Relaxed crystal structures

Ca4Al6CrO16 (I-4), relaxed in r2SCAN:
{"group": "I-4", "cell": {"a": 9.233, "c": 9.385}, "sites": [["Ca", "8g", 0.2078, 0.2608, 0.0246], ["Al", "2a", 0, 0, 0], ["Al", "2b", 0, 0, 0.5], ["Al", "8g", 0.0142, 0.2482, 0.7449], ["Cr", "2c", 0, 0.5, 0.25], ["O", "8g", -0.0135, 0.6446, 0.1493], ["O", "8g", 0.0229, 0.8419, 0.9042], ["O", "8g", 0.0692, 0.1484, 0.5963], ["O", "8g", 0.1481, 0.6647, 0.7039]]}

Ca2MgAl2Si3O12 (P-1), relaxed in r2SCAN:
{"group": "P-1", "cell": {"a": 6.505, "b": 6.546, "c": 10.558, "alpha": 78.29, "beta": 77.72, "gamma": 84.21}, "sites": [["Ca", "2i", 0.1887, 0.3094, 0.3766], ["Ca", "2i", 0.1953, 0.2963, 0.8707], ["Mg", "2i", 0.4049, 0.0947, 0.1257], ["Al", "2i", 0.314, 0.6105, 0.6079], ["Al", "2i", 0.4115, 0.0844, 0.6212], ["Si", "2i", 0.1147, 0.8113, 0.3624], ["Si", "2i", 0.1221, 0.7996, 0.8608], ["Si", "2i", 0.3076, 0.6238, 0.1139], ["O", "2i", 0.1096, 0.1059, 0.0896], ["O", "2i", 0.1233, 0.096, 0.5943], ["O", "2i", 0.1234, 0.6821, 0.2411], ["O", "2i", 0.1269, 0.6518, 0.7529], ["O", "2i", 0.1574, 0.6303, 0.4877], ["O", "2i", 0.1737, 0.6324, 0.9956], ["O", "2i", 0.2997, 0.9739, 0.3239], ["O", "2i", 0.3054, 0.9663, 0.806], ["O", "2i", 0.3885, 0.3903, 0.1647], ["O", "2i", 0.395, 0.3516, 0.6534], ["O", "2i", 0.4769, 0.7989, 0.0698], ["O", "2i", 0.4806, 0.8192, 0.5636]]}
